Relaxed structures from a DFT study of the reaction SiH3* → SiH2* + H* (decomposition of an adsorbed fragment; the group's H moves to a surface Si atom that is three or more bonds from its site, and its Si atom bonds to a surface Ge atom that is two bonds from its site) at the two atoms of one dimer (Si-SiH3 and Si-H) on otherwise clean Si(001)-2×1, with one Ge atom in the nearest like top site that isn't bonded to the site

They can include metastable forms and reference structures, such as a clean host or a free molecule. Learned potentials proposed many of the starting structures, and made any amorphous part.

A slab (GeH36Si112), relaxed in r2SCAN+rVV10 with the first 64 atoms held:
149
Lattice="15.3748 0 0 0 15.3748 0 0 0 25" pbc="T T F"
H 1.922 0.789 6
H 5.766 0.789 6
H 9.609 0.789 6
H 13.453 0.789 6
H 1.922 3.055 6
H 5.766 3.055 6
H 9.609 3.055 6
H 13.453 3.055 6
H 1.922 4.633 6
H 5.766 4.633 6
H 9.609 4.633 6
H 13.453 4.633 6
H 1.922 6.899 6
H 5.766 6.899 6
H 9.609 6.899 6
H 13.453 6.899 6
H 1.922 8.476 6
H 5.766 8.476 6
H 9.609 8.476 6
H 13.453 8.476 6
H 1.922 10.742 6
H 5.766 10.742 6
H 9.609 10.742 6
H 13.453 10.742 6
H 1.922 12.32 6
H 5.766 12.32 6
H 9.609 12.32 6
H 13.453 12.32 6
H 1.922 14.586 6
H 5.766 14.586 6
H 9.609 14.586 6
H 13.453 14.586 6
Si 1.922 1.922 6.968
Si 5.766 1.922 6.968
Si 9.609 1.922 6.968
Si 13.453 1.922 6.968
Si 1.922 5.766 6.968
Si 5.766 5.766 6.968
Si 9.609 5.766 6.968
Si 13.453 5.766 6.968
Si 1.922 9.609 6.968
Si 5.766 9.609 6.968
Si 9.609 9.609 6.968
Si 13.453 9.609 6.968
Si 1.922 13.453 6.968
Si 5.766 13.453 6.968
Si 9.609 13.453 6.968
Si 13.453 13.453 6.968
Si 0 1.922 8.327
Si 3.844 1.922 8.327
Si 7.687 1.922 8.327
Si 11.531 1.922 8.327
Si 0 5.766 8.327
Si 3.844 5.766 8.327
Si 7.687 5.766 8.327
Si 11.531 5.766 8.327
Si 0 9.609 8.327
Si 3.844 9.609 8.327
Si 7.687 9.609 8.327
Si 11.531 9.609 8.327
Si 0 13.453 8.327
Si 3.844 13.453 8.327
Si 7.687 13.453 8.327
Si 11.531 13.453 8.327
Si 15.349 0 9.691
Si 3.867 3.849 9.698
Si 7.635 3.845 9.689
Si 11.528 3.849 9.697
Si 15.323 3.845 9.689
Si 3.883 7.679 9.668
Si 7.661 7.681 9.669
Si 11.597 7.674 9.665
Si 15.352 7.685 9.673
Si 3.859 11.536 9.678
Si 7.648 11.536 9.677
Si 11.577 11.547 9.661
Si 15.337 11.534 9.685
Si 3.901 15.373 9.689
Si 7.673 15.372 9.701
Si 11.559 15.367 9.711
Si 1.945 0 10.95
Si 9.64 7.642 10.904
Si 1.933 7.687 10.939
Si 9.625 11.566 10.911
Si 1.9 3.842 10.97
Si 9.567 3.871 10.991
Si 1.91 11.533 10.97
Si 9.611 15.359 11.025
Si 13.42 3.835 11.127
Si 5.767 7.662 11.1
Si 13.478 7.682 11.121
Si 5.745 11.556 11.104
Si 13.445 11.551 11.12
Si 13.464 15.371 11.15
Si 5.756 3.843 11.153
Si 5.791 15.371 11.152
Si 9.721 9.604 12.104
Si 1.92 1.916 12.285
Si 9.577 1.942 12.312
Si 1.9 5.787 12.277
Si 9.537 5.799 12.333
Si 1.932 9.59 12.277
Si 1.922 13.46 12.285
Si 5.768 9.609 12.431
Si 9.588 13.402 12.362
Si 13.445 1.924 12.546
Si 13.436 5.76 12.518
Si 13.481 9.619 12.49
Si 5.763 1.919 12.561
Si 5.805 5.773 12.558
Si 5.757 13.443 12.566
Si 13.442 13.451 12.56
Si 7.874 9.6 13.454
Si 3.758 5.786 13.746
Si 11.457 9.611 13.686
Si 3.739 1.796 13.816
Si 11.425 1.858 13.812
Si 0.094 2.007 13.799
Si 7.766 2.037 13.845
Si 0.07 5.656 13.783
Si 11.418 5.818 13.779
Si 3.793 9.593 13.75
Si 0.098 9.725 13.769
Si 0.099 13.357 13.8
Si 11.424 13.482 13.837
Si 3.735 13.577 13.813
Si 7.776 5.787 13.923
Si 7.741 13.327 13.897
Si 2.828 3.803 14.523
Si 2.847 11.567 14.532
Si 0.987 15.37 14.536
Si 8.64 0.004 14.571
Si 10.495 3.844 14.586
Si 0.751 7.691 14.632
Si 10.806 11.485 14.887
Si 3.099 7.691 14.961
Si 10.775 7.759 14.964
Si 8.375 7.879 14.965
Si 8.433 11.3 14.983
Si 0.612 3.837 15.226
Si 0.627 11.529 15.233
Si 10.866 15.371 15.158
Si 3.208 0 15.284
Ge 8.223 3.874 15.426
H 11.334 7.784 16.348
H 3.525 7.689 16.388
H 6.141 9.631 16.367
Si 7.632 9.597 16.479
H 7.984 9.594 17.928

A slab (GeH36Si112), relaxed in r2SCAN+rVV10 with the first 64 atoms held:
149
Lattice="15.3748 0 0 0 15.3748 0 0 0 25" pbc="T T F"
H 1.922 0.789 6
H 5.766 0.789 6
H 9.609 0.789 6
H 13.453 0.789 6
H 1.922 3.055 6
H 5.766 3.055 6
H 9.609 3.055 6
H 13.453 3.055 6
H 1.922 4.633 6
H 5.766 4.633 6
H 9.609 4.633 6
H 13.453 4.633 6
H 1.922 6.899 6
H 5.766 6.899 6
H 9.609 6.899 6
H 13.453 6.899 6
H 1.922 8.476 6
H 5.766 8.476 6
H 9.609 8.476 6
H 13.453 8.476 6
H 1.922 10.742 6
H 5.766 10.742 6
H 9.609 10.742 6
H 13.453 10.742 6
H 1.922 12.32 6
H 5.766 12.32 6
H 9.609 12.32 6
H 13.453 12.32 6
H 1.922 14.586 6
H 5.766 14.586 6
H 9.609 14.586 6
H 13.453 14.586 6
Si 1.922 1.922 6.968
Si 5.766 1.922 6.968
Si 9.609 1.922 6.968
Si 13.453 1.922 6.968
Si 1.922 5.766 6.968
Si 5.766 5.766 6.968
Si 9.609 5.766 6.968
Si 13.453 5.766 6.968
Si 1.922 9.609 6.968
Si 5.766 9.609 6.968
Si 9.609 9.609 6.968
Si 13.453 9.609 6.968
Si 1.922 13.453 6.968
Si 5.766 13.453 6.968
Si 9.609 13.453 6.968
Si 13.453 13.453 6.968
Si 0 1.922 8.327
Si 3.844 1.922 8.327
Si 7.687 1.922 8.327
Si 11.531 1.922 8.327
Si 0 5.766 8.327
Si 3.844 5.766 8.327
Si 7.687 5.766 8.327
Si 11.531 5.766 8.327
Si 0 9.609 8.327
Si 3.844 9.609 8.327
Si 7.687 9.609 8.327
Si 11.531 9.609 8.327
Si 0 13.453 8.327
Si 3.844 13.453 8.327
Si 7.687 13.453 8.327
Si 11.531 13.453 8.327
Si 7.671 -0.001 9.7
Si 15.347 -0.001 9.691
Si 3.868 3.845 9.696
Si 7.632 3.846 9.691
Si 11.532 3.85 9.7
Si 15.321 3.844 9.687
Si 3.885 7.679 9.668
Si 7.662 7.681 9.674
Si 11.6 7.674 9.667
Si 15.352 7.685 9.676
Si 3.859 11.539 9.676
Si 7.643 11.535 9.675
Si 11.579 11.546 9.664
Si 15.333 11.534 9.684
Si 3.906 15.372 9.686
Si 11.561 15.368 9.708
Si 1.948 0.001 10.94
Si 9.643 7.647 10.906
Si 1.936 7.686 10.936
Si 9.619 11.566 10.905
Si 1.9 3.847 10.959
Si 9.567 3.871 10.989
Si 1.908 11.528 10.96
Si 9.611 15.361 11.014
Si 13.424 3.842 11.136
Si 5.765 7.662 11.104
Si 13.478 7.685 11.128
Si 13.446 11.543 11.129
Si 5.741 11.553 11.107
Si 5.752 3.845 11.157
Si 5.791 15.372 11.154
Si 13.462 15.37 11.151
Si 9.716 9.608 12.11
Si 1.918 1.917 12.276
Si 9.581 1.941 12.31
Si 1.882 5.779 12.269
Si 9.534 5.798 12.335
Si 1.912 9.594 12.271
Si 9.589 13.409 12.346
Si 1.918 13.459 12.274
Si 5.754 9.608 12.441
Si 13.442 1.924 12.55
Si 13.455 5.764 12.536
Si 13.495 9.615 12.513
Si 5.759 1.919 12.565
Si 5.788 5.774 12.567
Si 5.755 13.443 12.569
Si 13.434 13.45 12.565
Si 7.867 9.6 13.457
Si 11.454 9.607 13.694
Si 3.73 1.8 13.82
Si 11.422 1.845 13.823
Si 0.094 2.015 13.802
Si 7.768 2.029 13.845
Si 0.099 5.705 13.798
Si 3.732 5.801 13.754
Si 11.421 5.815 13.779
Si 3.767 9.569 13.758
Si 0.123 9.672 13.788
Si 0.096 13.355 13.802
Si 11.404 13.493 13.837
Si 3.728 13.576 13.815
Si 7.768 5.782 13.921
Si 7.746 13.329 13.896
Si 2.805 3.81 14.531
Si 2.823 11.559 14.524
Si 0.986 15.373 14.543
Si 8.669 0.001 14.57
Si 10.496 3.839 14.587
Si 0.673 7.69 14.908
Si 10.805 11.487 14.909
Si 3.056 7.687 14.998
Si 10.767 7.751 14.965
Si 8.369 7.874 14.966
Si 8.425 11.298 14.987
Si 0.592 3.853 15.218
Si 0.611 11.518 15.214
Si 10.887 15.368 15.205
Si 3.21 -0.001 15.286
Ge 8.223 3.869 15.423
H 11.327 7.772 16.348
H 3.62 7.686 16.378
H 6.134 9.624 16.369
Si 7.624 9.592 16.48
H 7.977 9.589 17.929

A slab (GeH36Si112), relaxed in r2SCAN+rVV10 with the first 64 atoms held:
149
Lattice="15.3748 0 0 0 15.3748 0 0 0 25" pbc="T T F"
H 1.922 0.789 6
H 5.766 0.789 6
H 9.609 0.789 6
H 13.453 0.789 6
H 1.922 3.055 6
H 5.766 3.055 6
H 9.609 3.055 6
H 13.453 3.055 6
H 1.922 4.633 6
H 5.766 4.633 6
H 9.609 4.633 6
H 13.453 4.633 6
H 1.922 6.899 6
H 5.766 6.899 6
H 9.609 6.899 6
H 13.453 6.899 6
H 1.922 8.476 6
H 5.766 8.476 6
H 9.609 8.476 6
H 13.453 8.476 6
H 1.922 10.742 6
H 5.766 10.742 6
H 9.609 10.742 6
H 13.453 10.742 6
H 1.922 12.32 6
H 5.766 12.32 6
H 9.609 12.32 6
H 13.453 12.32 6
H 1.922 14.586 6
H 5.766 14.586 6
H 9.609 14.586 6
H 13.453 14.586 6
Si 1.922 1.922 6.968
Si 5.766 1.922 6.968
Si 9.609 1.922 6.968
Si 13.453 1.922 6.968
Si 1.922 5.766 6.968
Si 5.766 5.766 6.968
Si 9.609 5.766 6.968
Si 13.453 5.766 6.968
Si 1.922 9.609 6.968
Si 5.766 9.609 6.968
Si 9.609 9.609 6.968
Si 13.453 9.609 6.968
Si 1.922 13.453 6.968
Si 5.766 13.453 6.968
Si 9.609 13.453 6.968
Si 13.453 13.453 6.968
Si 0 1.922 8.327
Si 3.844 1.922 8.327
Si 7.687 1.922 8.327
Si 11.531 1.922 8.327
Si 0 5.766 8.327
Si 3.844 5.766 8.327
Si 7.687 5.766 8.327
Si 11.531 5.766 8.327
Si 0 9.609 8.327
Si 3.844 9.609 8.327
Si 7.687 9.609 8.327
Si 11.531 9.609 8.327
Si 0 13.453 8.327
Si 3.844 13.453 8.327
Si 7.687 13.453 8.327
Si 11.531 13.453 8.327
Si 3.908 -0.001 9.684
Si 15.349 0.001 9.688
Si 3.867 3.847 9.698
Si 7.63 3.847 9.698
Si 11.524 3.847 9.707
Si 15.304 3.845 9.683
Si 3.895 7.68 9.667
Si 7.66 7.683 9.673
Si 11.598 7.674 9.669
Si 15.363 7.685 9.679
Si 3.858 11.538 9.671
Si 7.63 11.536 9.672
Si 11.578 11.546 9.66
Si 15.328 11.537 9.671
Si 7.683 15.364 9.711
Si 11.567 15.366 9.712
Si 1.948 0.008 10.937
Si 1.885 3.845 10.94
Si 9.637 7.605 10.905
Si 1.953 7.684 10.939
Si 1.9 11.533 10.938
Si 9.612 11.552 10.89
Si 9.561 3.852 11.002
Si 9.629 15.356 11.038
Si 13.418 3.848 11.145
Si 5.77 7.657 11.109
Si 13.486 7.672 11.122
Si 5.732 11.548 11.115
Si 13.448 11.552 11.118
Si 5.793 0.01 11.151
Si 13.469 0.021 11.152
Si 5.747 3.857 11.167
Si 9.676 9.587 12.076
Si 1.914 1.925 12.273
Si 9.595 1.925 12.341
Si 1.913 5.766 12.272
Si 1.94 9.61 12.26
Si 1.917 13.458 12.257
Si 9.549 5.778 12.354
Si 9.57 13.365 12.368
Si 5.725 9.601 12.451
Si 13.517 9.617 12.481
Si 13.473 13.462 12.546
Si 5.773 1.926 12.567
Si 13.425 1.937 12.574
Si 5.792 5.785 12.59
Si 13.429 5.772 12.556
Si 5.738 13.452 12.553
Si 7.842 9.6 13.455
Si 11.463 9.582 13.63
Si 3.734 1.823 13.801
Si 0.091 2.038 13.806
Si 11.394 1.965 13.834
Si 0.089 5.658 13.802
Si 11.392 5.773 13.803
Si 3.738 5.878 13.796
Si 3.756 9.501 13.799
Si 0.128 9.717 13.789
Si 0.118 13.351 13.804
Si 3.718 13.571 13.802
Si 7.766 2.08 13.869
Si 7.781 5.755 13.93
Si 7.711 13.368 13.894
Si 11.479 13.595 13.867
Si 0.986 0.015 14.539
Si 2.853 3.853 14.539
Si 0.991 7.68 14.529
Si 2.859 11.529 14.526
Si 10.665 11.553 14.536
Si 8.628 0.044 14.57
Si 10.778 7.756 14.946
Si 8.382 7.872 14.947
Si 8.348 11.33 14.976
Si 10.757 3.884 15.066
Si 10.865 0.072 15.166
Si 3.21 0.011 15.264
Si 0.627 3.849 15.26
Si 3.216 7.688 15.257
Si 0.635 11.528 15.257
Ge 8.271 3.889 15.467
H 11.338 7.862 16.326
H 11.469 3.889 16.381
H 6.206 9.642 16.467
Si 7.697 9.571 16.497
H 8.14 9.609 17.919

A slab (GeH36Si112), relaxed in r2SCAN+rVV10 with the first 64 atoms held:
149
Lattice="15.3748 0 0 0 15.3748 0 0 0 25" pbc="T T F"
H 1.922 0.789 6
H 5.766 0.789 6
H 9.609 0.789 6
H 13.453 0.789 6
H 1.922 3.055 6
H 5.766 3.055 6
H 9.609 3.055 6
H 13.453 3.055 6
H 1.922 4.633 6
H 5.766 4.633 6
H 9.609 4.633 6
H 13.453 4.633 6
H 1.922 6.899 6
H 5.766 6.899 6
H 9.609 6.899 6
H 13.453 6.899 6
H 1.922 8.476 6
H 5.766 8.476 6
H 9.609 8.476 6
H 13.453 8.476 6
H 1.922 10.742 6
H 5.766 10.742 6
H 9.609 10.742 6
H 13.453 10.742 6
H 1.922 12.32 6
H 5.766 12.32 6
H 9.609 12.32 6
H 13.453 12.32 6
H 1.922 14.586 6
H 5.766 14.586 6
H 9.609 14.586 6
H 13.453 14.586 6
Si 1.922 1.922 6.968
Si 5.766 1.922 6.968
Si 9.609 1.922 6.968
Si 13.453 1.922 6.968
Si 1.922 5.766 6.968
Si 5.766 5.766 6.968
Si 9.609 5.766 6.968
Si 13.453 5.766 6.968
Si 1.922 9.609 6.968
Si 5.766 9.609 6.968
Si 9.609 9.609 6.968
Si 13.453 9.609 6.968
Si 1.922 13.453 6.968
Si 5.766 13.453 6.968
Si 9.609 13.453 6.968
Si 13.453 13.453 6.968
Si 0 1.922 8.327
Si 3.844 1.922 8.327
Si 7.687 1.922 8.327
Si 11.531 1.922 8.327
Si 0 5.766 8.327
Si 3.844 5.766 8.327
Si 7.687 5.766 8.327
Si 11.531 5.766 8.327
Si 0 9.609 8.327
Si 3.844 9.609 8.327
Si 7.687 9.609 8.327
Si 11.531 9.609 8.327
Si 0 13.453 8.327
Si 3.844 13.453 8.327
Si 7.687 13.453 8.327
Si 11.531 13.453 8.327
Si 3.906 0.001 9.687
Si 7.67 0.002 9.695
Si 11.566 0.008 9.705
Si 15.344 0.001 9.691
Si 3.859 3.837 9.677
Si 7.636 3.842 9.676
Si 11.572 3.83 9.666
Si 15.321 3.84 9.677
Si 3.9 7.696 9.669
Si 7.668 7.691 9.675
Si 11.607 7.699 9.665
Si 15.364 7.69 9.682
Si 3.867 11.528 9.695
Si 7.629 11.527 9.696
Si 11.527 11.524 9.701
Si 15.306 11.531 9.682
Si 1.945 0 10.938
Si 1.897 3.843 10.941
Si 9.61 3.808 10.905
Si 1.957 7.689 10.939
Si 9.651 7.716 10.902
Si 1.888 11.532 10.939
Si 9.612 0.022 10.999
Si 9.566 11.503 10.995
Si 5.738 3.83 11.119
Si 13.441 3.832 11.131
Si 5.779 7.711 11.116
Si 13.487 7.692 11.128
Si 13.417 11.535 11.141
Si 5.795 0 11.153
Si 13.462 0.006 11.155
Si 5.747 11.521 11.164
Si 9.717 5.763 12.117
Si 1.913 1.921 12.267
Si 9.589 1.96 12.336
Si 1.946 5.767 12.266
Si 1.915 9.61 12.267
Si 9.547 9.563 12.328
Si 9.589 13.448 12.297
Si 1.912 13.454 12.266
Si 5.75 5.773 12.468
Si 13.493 5.764 12.514
Si 13.452 9.609 12.543
Si 5.757 1.93 12.564
Si 13.429 1.927 12.571
Si 5.776 9.595 12.586
Si 5.761 13.452 12.566
Si 13.438 13.452 12.561
Si 7.872 5.789 13.47
Si 11.45 5.76 13.701
Si 3.726 1.813 13.801
Si 11.39 1.89 13.836
Si 0.097 2.035 13.802
Si 0.125 5.659 13.789
Si 3.766 5.876 13.8
Si 3.729 9.502 13.802
Si 11.417 9.548 13.791
Si 0.1 9.717 13.806
Si 0.097 13.349 13.804
Si 7.781 13.34 13.836
Si 3.725 13.561 13.805
Si 11.409 13.553 13.827
Si 7.75 2.022 13.886
Si 7.779 9.595 13.914
Si 0.982 0.005 14.538
Si 2.866 3.851 14.532
Si 0.995 7.689 14.532
Si 2.841 11.53 14.536
Si 10.492 11.54 14.566
Si 8.679 15.365 14.589
Si 10.864 3.886 14.979
Si 8.372 7.513 14.979
Si 10.771 7.613 14.978
Ge 8.426 4.068 15.051
Si 10.897 0.021 15.231
Si 3.207 0.001 15.266
Si 0.641 3.85 15.255
Si 3.22 7.687 15.26
Si 0.618 11.534 15.262
Si 8.287 11.502 15.261
H 11.409 3.963 16.366
H 11.333 7.59 16.36
H 6.121 5.806 16.452
Si 7.611 5.844 16.532
H 8.005 5.86 17.969

A slab (GeH36Si112), relaxed in r2SCAN+rVV10 with the first 64 atoms held:
149
Lattice="15.3748 0 0 0 15.3748 0 0 0 25" pbc="T T F"
H 1.922 0.789 6
H 5.766 0.789 6
H 9.609 0.789 6
H 13.453 0.789 6
H 1.922 3.055 6
H 5.766 3.055 6
H 9.609 3.055 6
H 13.453 3.055 6
H 1.922 4.633 6
H 5.766 4.633 6
H 9.609 4.633 6
H 13.453 4.633 6
H 1.922 6.899 6
H 5.766 6.899 6
H 9.609 6.899 6
H 13.453 6.899 6
H 1.922 8.476 6
H 5.766 8.476 6
H 9.609 8.476 6
H 13.453 8.476 6
H 1.922 10.742 6
H 5.766 10.742 6
H 9.609 10.742 6
H 13.453 10.742 6
H 1.922 12.32 6
H 5.766 12.32 6
H 9.609 12.32 6
H 13.453 12.32 6
H 1.922 14.586 6
H 5.766 14.586 6
H 9.609 14.586 6
H 13.453 14.586 6
Si 1.922 1.922 6.968
Si 5.766 1.922 6.968
Si 9.609 1.922 6.968
Si 13.453 1.922 6.968
Si 1.922 5.766 6.968
Si 5.766 5.766 6.968
Si 9.609 5.766 6.968
Si 13.453 5.766 6.968
Si 1.922 9.609 6.968
Si 5.766 9.609 6.968
Si 9.609 9.609 6.968
Si 13.453 9.609 6.968
Si 1.922 13.453 6.968
Si 5.766 13.453 6.968
Si 9.609 13.453 6.968
Si 13.453 13.453 6.968
Si 0 1.922 8.327
Si 3.844 1.922 8.327
Si 7.687 1.922 8.327
Si 11.531 1.922 8.327
Si 0 5.766 8.327
Si 3.844 5.766 8.327
Si 7.687 5.766 8.327
Si 11.531 5.766 8.327
Si 0 9.609 8.327
Si 3.844 9.609 8.327
Si 7.687 9.609 8.327
Si 11.531 9.609 8.327
Si 0 13.453 8.327
Si 3.844 13.453 8.327
Si 7.687 13.453 8.327
Si 11.531 13.453 8.327
Si 3.905 0.002 9.688
Si 7.671 0.003 9.695
Si 11.567 0.008 9.705
Si 15.344 0.001 9.691
Si 3.859 3.838 9.678
Si 7.635 3.842 9.677
Si 11.572 3.83 9.667
Si 15.321 3.84 9.678
Si 3.899 7.696 9.67
Si 7.668 7.691 9.676
Si 11.607 7.7 9.666
Si 15.364 7.69 9.683
Si 3.866 11.528 9.694
Si 7.63 11.527 9.696
Si 11.528 11.524 9.702
Si 15.307 11.531 9.683
Si 1.944 -0.001 10.94
Si 1.897 3.843 10.941
Si 9.61 3.809 10.905
Si 1.956 7.691 10.941
Si 9.651 7.716 10.902
Si 1.888 11.533 10.94
Si 9.612 0.023 10.999
Si 9.566 11.504 10.995
Si 5.738 3.831 11.12
Si 13.441 3.832 11.132
Si 5.778 7.71 11.116
Si 13.487 7.694 11.13
Si 13.417 11.535 11.143
Si 5.794 0.001 11.153
Si 13.463 0.005 11.156
Si 5.746 11.521 11.163
Si 9.717 5.763 12.117
Si 1.912 1.921 12.267
Si 9.589 1.961 12.336
Si 1.945 5.767 12.266
Si 1.916 9.612 12.269
Si 9.546 9.564 12.328
Si 9.59 13.448 12.296
Si 1.917 13.453 12.269
Si 5.75 5.772 12.469
Si 13.493 5.764 12.514
Si 13.452 9.609 12.546
Si 5.757 1.93 12.564
Si 13.429 1.927 12.571
Si 5.775 9.595 12.584
Si 5.76 13.452 12.563
Si 13.439 13.452 12.563
Si 7.873 5.789 13.471
Si 11.45 5.76 13.702
Si 3.725 1.812 13.801
Si 11.39 1.89 13.836
Si 0.096 2.033 13.803
Si 0.125 5.659 13.791
Si 3.766 5.875 13.801
Si 3.731 9.501 13.804
Si 11.415 9.55 13.793
Si 0.102 9.719 13.807
Si 0.1 13.347 13.804
Si 7.779 13.344 13.833
Si 3.728 13.56 13.808
Si 11.409 13.551 13.827
Si 7.75 2.023 13.886
Si 7.777 9.593 13.913
Si 0.984 0.004 14.537
Si 2.864 3.85 14.531
Si 0.996 7.689 14.533
Si 2.849 11.529 14.546
Si 10.485 11.54 14.565
Si 8.68 15.366 14.588
Si 10.864 3.886 14.979
Si 8.372 7.513 14.98
Si 10.771 7.614 14.979
Ge 8.426 4.068 15.052
Si 10.898 0.021 15.229
Si 3.207 0.001 15.266
Si 0.64 3.85 15.256
Si 3.22 7.686 15.26
Si 0.624 11.534 15.265
Si 8.278 11.503 15.256
H 11.41 3.963 16.366
H 6.115 5.806 16.428
H 11.336 7.588 16.36
Si 7.603 5.843 16.527
H 7.978 5.86 17.97

A slab (GeH36Si112), relaxed in r2SCAN+rVV10 with the first 64 atoms held:
149
Lattice="15.3748 0 0 0 15.3748 0 0 0 25" pbc="T T F"
H 1.922 0.789 6
H 5.766 0.789 6
H 9.609 0.789 6
H 13.453 0.789 6
H 1.922 3.055 6
H 5.766 3.055 6
H 9.609 3.055 6
H 13.453 3.055 6
H 1.922 4.633 6
H 5.766 4.633 6
H 9.609 4.633 6
H 13.453 4.633 6
H 1.922 6.899 6
H 5.766 6.899 6
H 9.609 6.899 6
H 13.453 6.899 6
H 1.922 8.476 6
H 5.766 8.476 6
H 9.609 8.476 6
H 13.453 8.476 6
H 1.922 10.742 6
H 5.766 10.742 6
H 9.609 10.742 6
H 13.453 10.742 6
H 1.922 12.32 6
H 5.766 12.32 6
H 9.609 12.32 6
H 13.453 12.32 6
H 1.922 14.586 6
H 5.766 14.586 6
H 9.609 14.586 6
H 13.453 14.586 6
Si 1.922 1.922 6.968
Si 5.766 1.922 6.968
Si 9.609 1.922 6.968
Si 13.453 1.922 6.968
Si 1.922 5.766 6.968
Si 5.766 5.766 6.968
Si 9.609 5.766 6.968
Si 13.453 5.766 6.968
Si 1.922 9.609 6.968
Si 5.766 9.609 6.968
Si 9.609 9.609 6.968
Si 13.453 9.609 6.968
Si 1.922 13.453 6.968
Si 5.766 13.453 6.968
Si 9.609 13.453 6.968
Si 13.453 13.453 6.968
Si 0 1.922 8.327
Si 3.844 1.922 8.327
Si 7.687 1.922 8.327
Si 11.531 1.922 8.327
Si 0 5.766 8.327
Si 3.844 5.766 8.327
Si 7.687 5.766 8.327
Si 11.531 5.766 8.327
Si 0 9.609 8.327
Si 3.844 9.609 8.327
Si 7.687 9.609 8.327
Si 11.531 9.609 8.327
Si 0 13.453 8.327
Si 3.844 13.453 8.327
Si 7.687 13.453 8.327
Si 11.531 13.453 8.327
Si 7.672 0 9.699
Si 15.344 -0.001 9.691
Si 3.868 3.847 9.695
Si 7.627 3.848 9.695
Si 15.309 3.843 9.681
Si 11.527 3.851 9.701
Si 3.899 7.68 9.669
Si 7.667 7.682 9.677
Si 11.605 7.674 9.668
Si 15.364 7.686 9.682
Si 3.858 11.537 9.676
Si 7.634 11.533 9.675
Si 11.575 11.545 9.664
Si 15.322 11.535 9.677
Si 3.905 15.372 9.687
Si 11.564 15.368 9.708
Si 1.945 0 10.939
Si 1.889 3.842 10.939
Si 1.956 7.686 10.94
Si 9.649 7.651 10.91
Si 1.897 11.532 10.941
Si 9.611 11.567 10.898
Si 9.564 3.871 10.992
Si 9.612 15.363 11.011
Si 13.42 3.84 11.138
Si 5.777 7.665 11.115
Si 13.486 7.685 11.129
Si 5.736 11.545 11.117
Si 13.442 11.543 11.131
Si 5.747 3.853 11.167
Si 5.793 15.372 11.153
Si 13.462 15.367 11.156
Si 9.72 9.613 12.111
Si 1.915 1.921 12.267
Si 9.583 1.941 12.314
Si 1.915 5.764 12.266
Si 9.535 5.801 12.336
Si 1.945 9.608 12.267
Si 9.59 13.414 12.333
Si 1.912 13.454 12.266
Si 13.455 5.765 12.538
Si 5.749 9.604 12.465
Si 13.492 9.613 12.515
Si 5.762 1.919 12.562
Si 13.444 1.923 12.556
Si 5.777 5.782 12.585
Si 5.759 13.442 12.564
Si 13.429 13.445 12.572
Si 7.875 9.603 13.463
Si 11.448 9.613 13.701
Si 3.728 1.814 13.804
Si 11.424 1.834 13.83
Si 0.1 2.025 13.803
Si 7.769 2.026 13.848
Si 0.101 5.655 13.805
Si 11.421 5.811 13.785
Si 3.73 5.874 13.8
Si 3.767 9.5 13.8
Si 0.125 9.716 13.791
Si 0.098 13.339 13.804
Si 11.388 13.477 13.834
Si 3.726 13.563 13.8
Si 7.769 5.787 13.924
Si 7.751 13.327 13.89
Si 2.847 3.846 14.538
Si 0.994 7.684 14.532
Si 2.865 11.525 14.53
Si 0.983 15.369 14.538
Si 10.498 3.831 14.591
Si 8.672 15.373 14.574
Si 10.771 7.752 14.968
Si 8.373 7.875 14.972
Si 8.429 11.3 14.993
Si 10.825 11.483 14.975
Si 10.891 15.354 15.214
Si 3.207 0 15.264
Si 0.622 3.84 15.262
Si 3.219 7.689 15.258
Si 0.641 11.523 15.257
Ge 8.224 3.87 15.422
H 11.336 7.776 16.348
H 6.129 9.617 16.355
H 11.357 11.407 16.368
Si 7.617 9.593 16.48
H 7.961 9.592 17.931
